Relaxed structures: amorphous Si44Y33La16Sc7 oxide

A learned potential made each cell by melting and quenching, and set its density. DFT then relaxed only the atoms.

A cell of the glass (La5O50Sc2Si13Y9), relaxed in r2SCAN:
79
Lattice="10.305 0 0 0 10.305 0 0 0 10.305" pbc="T T T"
O 5.792 5.167 0.021
O 5.384 9.492 0.323
O 1.091 5.629 0.599
Y 3.561 5.47 0.666
O 6.141 1.5 0.856
O 8.825 5.32 1
La 1.769 2.196 1.217
O 1.902 8.736 1.237
La 7.043 3.66 1.359
O 8.798 8.883 1.389
Si 5.237 0.328 1.491
O 3.685 0.786 1.773
O 4.049 7.283 1.983
O 2.411 4.217 2.409
O 7.069 7.335 2.405
O 9.997 3.13 2.506
Si 2.64 7.999 2.487
Y 0.218 5.48 2.724
Si 8.421 8.209 2.827
O 5.455 4.086 2.923
O 5.601 10.016 2.956
O 1.824 6.901 3.333
O 7.738 2.017 3.375
O 9.617 7.333 3.426
O 3.117 8.988 3.706
O 2.197 2.057 3.792
Si 9.02 2.906 3.754
Y 5.523 7.795 3.765
Sc 3.597 0.623 3.934
Si 2.327 3.695 3.96
O 8.457 4.478 4.07
O 7.911 9.177 4.061
Sc 6.833 0.54 4.449
Si 5.115 3.487 4.372
O 5.125 1.852 4.481
O 1.069 4.46 4.631
O 3.653 4.028 4.817
O 9.648 2.328 5.132
O 6.897 6.526 5.124
Si 7.471 5.029 5.309
La 1.095 8.046 5.416
O 6.188 4.012 5.481
O 5.656 9.282 5.547
O 3.193 10.287 6.022
O 10.293 10.287 6.152
O 7.71 0.837 6.335
Si 9.261 1.215 6.265
O 9.676 7.082 6.305
O 3.819 7.784 6.598
Si 4.399 9.315 6.582
O 8.181 4.721 6.726
Y 7.805 8.026 6.749
La 0.27 4.782 6.821
O 1.866 6.365 7.136
Y 1.674 0.844 7.454
O 4.292 5.257 7.526
O 9.819 2.086 7.59
O 2.386 2.909 7.604
Si 3.391 6.549 7.659
Y 6.202 4.611 8.093
O 6.787 6.775 8.125
O 4.854 9.744 8.051
O 5.073 2.57 8.428
O 1.417 9.353 8.607
Si 3.485 2.641 8.78
O 8.011 9.372 8.781
Y 6.436 0.745 8.993
Si 9.415 2.561 9.14
O 10.002 4.129 9.221
O 3.473 7.054 9.229
O 2.987 1.142 9.333
O 7.817 2.647 9.283
O 9.56 6.893 9.37
Y 9.955 9.062 9.849
Y 3.241 9.197 9.808
O 10.216 1.51 10.059
O 3.152 3.547 10.096
Si 9.962 5.556 10.168
La 6.952 7.437 10.264

A cell of the glass (La4O50Sc2Si13Y10), relaxed in r2SCAN:
79
Lattice="10.2882 0 0 0 10.2882 0 0 0 10.2882" pbc="T T T"
Sc 2.291 3.996 0.012
O 8.233 8.979 0.01
La 5.687 2.405 0.147
O 3.265 1.996 0.421
Si 5.516 5.505 0.427
Y 2.554 8.1 0.379
O 4.233 4.485 0.462
O 6.81 4.494 0.698
O 8.87 2.598 1.156
O 1.773 10.215 1.172
O 8.563 6.782 1.252
O 0.694 4.676 1.423
O 5.432 6.621 1.586
Y 8.594 4.656 2.014
O 2.392 6.585 2.139
La 6.739 8.596 2.056
O 7.392 0.76 2.241
O 4.075 8.871 2.176
O 5.054 1.784 2.506
Si 1.256 5.577 2.612
La 9.749 0.926 2.708
Y 3.315 0.554 2.875
O 1.549 2.053 3.106
O 8.873 8.812 3.335
Si 6.295 1.213 3.355
O 10.284 6.35 3.381
Y 4.135 6.981 3.489
O 9.172 3.095 3.794
O 1.72 4.646 3.891
O 7.926 5.363 4.093
Si 9.916 7.838 4.071
O 1.058 8.614 4.123
O 5.949 10.141 4.137
Si 1.887 3.043 4.34
O 6.391 7.518 4.299
O 6.695 2.402 4.449
O 5.212 5.245 4.407
Si 6.611 5.96 4.807
O 2.733 0.098 4.947
O 3.319 2.69 4.937
Si 8.266 2.44 5.013
O 8.658 0.87 5.077
Si 2.165 8.935 5.341
Y 9.876 4.82 5.362
O 3.251 7.748 5.38
O 0.873 2.934 5.61
O 9.353 7.467 5.555
Y 7.373 9.208 5.62
La 5.063 3.418 6.28
O 8.311 3.478 6.254
O 6.661 5.895 6.46
O 1.382 9.207 6.726
Y 2.144 1.408 6.871
O 5.678 8.928 6.938
O 3.512 5.254 6.963
O 0.834 5.707 7.006
O 4.235 1.408 7.25
Y 4.753 7.013 7.506
Y 10.284 7.797 7.617
O 8.46 9.369 7.68
Si 2.136 5.07 7.804
Sc 4.716 10.045 8.209
O 2.082 3.492 8.261
O 6.08 3.339 8.41
Y 7.584 4.852 8.351
O 2.273 0.35 8.865
O 8.729 6.753 8.853
O 3.898 8.37 9.019
O 9.29 3.766 9.133
Si 7.978 10.067 9.055
O 5.809 6.118 9.24
O 6.423 0.237 9.28
O 8.936 1.069 9.303
O 2.237 5.816 9.272
Si 9.497 2.447 9.965
O 0.362 7.972 9.99
Si 9.098 7.525 10.23
Si 2.03 1.031 10.279
O 0.81 2.146 10.276

A cell of the glass (La5O50Sc2Si13Y9), relaxed in r2SCAN:
79
Lattice="10.305 0 0 0 10.305 0 0 0 10.305" pbc="T T T"
O 9.976 9.057 0.146
O 5.4 9.721 0.552
Si 3.588 3.331 0.891
O 4.75 4.434 1.09
Si 6.287 8.489 1.21
O 8.02 3.043 1.315
La 3.125 6.427 1.359
O 0.601 6.858 1.41
O 2.232 3.986 1.487
O 3.993 1.872 1.652
La 0.168 2.777 1.792
O 5.592 7.135 1.82
Y 6.851 4.858 1.934
O 8.487 6.556 1.947
La 6.573 1.224 2.123
Y 0.66 9.25 2.188
O 7.018 9.216 2.482
O 9.37 0.568 2.649
O 1.812 0.864 2.708
Si 9.955 6.445 2.7
O 2.722 8.404 2.675
Si 3.307 1.306 3.083
O 10.146 4.947 3.28
O 5.785 3.205 3.436
O 4.404 0.334 3.713
O 10.143 7.713 3.733
O 3.255 2.595 4.127
O 7.385 5.349 4.086
Si 9.249 0.94 4.209
O 2.66 6.392 4.247
La 6.858 7.559 4.17
Si 3.053 7.974 4.218
O 7.605 1.121 4.45
O 9.959 2.382 4.455
Si 4.736 3.137 4.64
O 4.595 8.103 4.768
Y 9.025 4.355 5.173
O 2.215 8.923 5.29
O 9.91 10.226 5.276
O 5.331 1.942 5.706
O 4.364 4.3 5.696
Si 6.876 1.334 5.931
O 8.449 7.444 5.904
Y 4.251 9.997 6
Sc 2.716 5.508 6.051
Y 0.218 8.211 6.209
Y 0.889 1.352 6.545
O 0.573 5.577 6.453
O 6.557 10.145 6.465
O 7.713 2.393 6.743
O 8.296 5.088 7.138
O 2.936 1.092 7.151
O 10.164 3.125 7.208
Si 8.189 6.682 7.306
O 2.926 6.946 7.373
O 2.259 4.087 7.536
Si 0.67 4.465 7.738
Y 4.29 2.958 7.76
O 6.649 6.92 7.819
O 0.353 10.035 7.973
O 4.497 8.935 8.08
O 9.285 7.397 8.253
O 5.948 4.271 8.376
Si 3.711 7.602 8.611
O 5.335 1.218 8.726
Y 8.223 3.45 8.674
Y 6.643 9.828 8.747
Si 6.142 5.774 8.927
O 10.239 4.702 9.163
O 8.517 0.746 9.254
O 4.698 6.459 9.341
Si 10.012 0.088 9.474
La 3.356 0.332 9.678
O 3.345 2.78 9.713
O 2.819 8.085 9.878
O 7.387 5.542 9.967
O 0.729 1.096 10.272
Sc 9.111 7.152 10.297
O 7.325 8.236 10.28

A cell of the glass (La4O50Sc2Si13Y10), relaxed in r2SCAN:
79
Lattice="10.2882 0 0 0 10.2882 0 0 0 10.2882" pbc="T T T"
La 2.945 4.312 0.078
Si 6.026 3.023 0.27
O 4.37 6.405 0.294
Y 9.957 9.484 0.49
O 9.951 5.072 0.551
O 9.252 1.401 0.745
O 4.169 10.176 0.911
O 5.229 4.081 1.165
O 7.238 6.531 1.206
Si 2.758 9.468 1.168
O 6.625 1.805 1.302
Si 6.889 8.105 1.268
O 8.054 9.161 1.484
Si 8.196 1.831 1.909
O 2.45 2.871 1.913
O 1.707 0.228 1.952
Sc 8.49 5.297 2.067
O 0.211 7.734 2.051
O 2.868 8.127 2.105
O 2.156 5.604 2.199
O 8.66 3.317 2.399
Y 4.949 6.024 2.544
Si 1.63 7.118 2.472
O 5.821 8.272 2.477
Si 2.384 1.492 2.755
Y 5.731 0.148 3.001
O 8.072 0.968 3.272
O 3.72 0.973 3.519
O 6.687 5.188 3.528
Sc 1.997 4.076 3.777
O 8.983 5.959 3.925
O 1.416 1.982 3.98
O 3.991 4.414 4.05
O 1.496 7.151 4.13
O 4.2 7.187 4.497
La 9.464 8.176 4.534
La 9.436 2.442 4.832
Si 7.661 5.397 4.789
O 0.479 4.301 5.036
Si 2.755 7.565 5.098
O 6.09 9.975 5.07
Si 4.272 3.826 5.55
O 2.556 9.101 5.523
O 7.826 4.044 5.678
Y 2.899 1.08 5.828
O 4.998 2.401 5.782
O 7.341 6.67 5.752
O 2.726 3.51 6.015
O 8.496 0.025 6.184
O 0.609 0.858 6.336
O 5.089 4.811 6.55
O 2.624 6.661 6.465
Y 5.209 7.036 6.537
Si 6.855 10.086 6.462
O 10.015 7.707 6.551
Y 1.248 4.888 7.062
Si 9.605 0.691 7.288
O 6.698 8.706 7.28
Y 6.523 3.134 7.422
O 6.406 0.93 7.532
O 8.979 2.196 7.542
O 3.231 0.28 7.787
Y 8.244 7.2 7.842
La 1.78 8.614 7.898
O 9.526 5.282 8.301
O 4.246 8.031 8.429
O 6.204 6.323 8.508
O 9.858 10.094 8.592
O 1.352 3.491 8.848
Y 4.883 0.101 9.033
O 1.547 6.201 9.135
O 5.005 2.421 9.425
Y 9.593 3.12 9.525
Si 5.202 7.186 9.464
Si 10.281 6.062 9.582
O 9.577 7.526 9.616
O 7.325 3.485 9.668
O 6.141 8.426 10.105
O 1.856 9.126 10.178

A cell of the glass (La5O48Sc2Si12Y9), relaxed in r2SCAN:
76
Lattice="10.1802 0 0 0 10.1802 0 0 0 10.1802" pbc="T T T"
Si 5.682 2.637 0.505
O 5.105 4.186 0.46
Y 1.85 2.812 0.731
O 7.207 2.581 0.945
O 1.759 5.021 0.957
O 0.865 0.282 1.126
O 4.574 1.709 1.205
O 1.786 7.748 1.24
O 9.923 3.088 1.326
La 5.486 6.908 1.348
Y 8.928 0.998 1.422
O 9.708 6.431 1.378
O 8.518 9 1.449
Si 1.145 6.276 1.714
Si 1.674 9.292 1.913
O 3.232 9.781 1.968
O 2.143 2.524 2.861
Y 8.967 7.728 3.229
Y 3.907 1.393 3.323
O 1.227 6.097 3.341
O 6.522 7.98 3.339
O 0.845 9.057 3.3
O 4.563 5.711 3.465
O 8.91 1.384 3.613
La 0.109 3.665 3.632
O 5.569 3.093 3.802
O 5.882 0.313 4.028
O 8.519 5.615 3.999
Si 5.827 8.925 4.432
Si 5.025 4.494 4.458
Sc 7.094 1.84 4.759
O 4.248 8.607 4.844
Y 2.842 6.435 4.93
Y 0.414 0.254 5
O 2.936 0.655 5.341
O 3.646 4.223 5.314
Si 7.876 4.992 5.337
O 9.12 8.698 5.302
O 8.271 3.413 5.388
O 6.255 5.149 5.418
O 0.615 2.519 5.552
O 6.561 8.728 5.897
O 1.954 8.471 6.035
Si 3.298 9.384 6.036
O 8.19 0.676 6.275
O 5.766 2.224 6.45
Si 8.06 9.221 6.415
O 1.232 5.694 6.469
O 8.621 5.644 6.664
La 2.507 2.732 6.829
O 3.835 6.733 6.865
O 0.711 0.747 7.215
Sc 9.281 2.186 7.255
Si 10.101 5.374 7.354
O 3.902 9.456 7.55
Si 6.114 2.915 7.828
La 5.749 7.277 7.926
O 8.055 8.627 7.905
O 0.036 3.863 7.978
O 5.345 4.384 8.074
Y 2.117 7.279 8.074
O 7.662 3.134 8.203
O 0.006 6.33 8.666
Si 0.793 0.387 8.821
O 2.973 3.737 9.012
O 0.86 8.953 8.981
O 5.493 2.005 9.121
O 2.204 1.166 9.213
O 9.593 1.175 9.258
Si 4.24 4.663 9.281
O 4.006 6.238 9.487
Y 4.121 0.106 9.776
Y 9.018 7.949 9.809
O 5.294 8.555 9.947
O 7.27 6.396 10.015
La 8.686 4.427 10.075

A cell of the glass (La4O50Sc2Si13Y10), relaxed in r2SCAN:
79
Lattice="10.2882 0 0 0 10.2882 0 0 0 10.2882" pbc="T T T"
La 5.882 9.626 0.157
La 5.009 3.039 0.261
Si 6.337 5.921 0.487
O 10.261 5.735 0.615
O 2.636 3.875 0.741
O 3.655 0.7 0.957
Si 0.583 7.19 1.076
O 8.111 9.259 1.133
Y 9.246 1.063 1.181
O 4.918 5.539 1.219
O 0.332 3.013 1.284
O 1.139 0.306 1.389
O 6.317 1.404 1.644
O 7.402 5.887 1.708
O 1.982 6.926 1.882
Si 1.736 3.407 2.01
O 5.025 8.474 2.005
Si 2.566 0.593 2.135
Y 9.178 4.689 2.249
O 9.88 7.693 2.338
O 8.315 2.701 2.391
Si 8.661 8.795 2.557
O 2.359 2.113 2.879
Si 6.785 2.349 2.896
O 5.803 3.631 2.92
O 1.325 4.422 3.235
O 9.125 10.227 3.218
O 3.078 9.831 3.299
Si 4.345 8.767 3.411
O 7.553 8.06 3.529
Y 6.034 5.728 3.595
Y 1.843 6.558 4.131
O 3.913 7.352 4.126
O 8.149 5.09 4.186
O 7.007 1.825 4.445
O 5.45 9.395 4.55
Si 6.905 8.639 4.914
Sc 8.942 1.09 5.001
O 9.712 3.143 5.11
Y 1.664 2.928 5.218
O 0.738 0.73 5.327
Si 9.001 4.599 5.504
O 1.243 8.208 5.532
O 7.995 9.58 5.634
O 2.75 5.069 5.651
O 5.396 4.814 5.781
O 10.212 5.654 5.786
O 6.437 7.378 5.787
O 3.883 2.296 6.148
Si 1.237 9.722 6.186
Y 6.216 2.777 6.336
Si 4.042 5.196 6.622
O 7.929 4.433 6.723
O 2.692 9.964 6.862
O 8.308 1.475 6.972
Y 4.526 8.739 6.987
O 4.344 6.578 7.433
Y 0.347 7.12 7.458
O 0.223 9.496 7.487
Si 3.312 2.631 7.63
O 1.693 2.828 7.556
Sc 8.255 9.488 7.715
Y 6.85 6.205 7.761
O 4.024 4.12 7.92
O 8.57 7.475 7.911
O 6.286 9.393 7.964
Si 8.121 1.958 8.541
O 6.537 2.357 8.552
O 1.625 5.797 8.598
O 3.718 1.733 8.881
O 9.204 2.935 9.215
O 3.76 8.78 9.156
La 2.061 10.212 9.348
O 8.34 0.546 9.385
Y 0.79 4.034 9.454
O 6.581 4.78 9.645
O 6.124 7.239 9.853
La 3.338 6.681 10.049
O 0.943 8.096 10.072
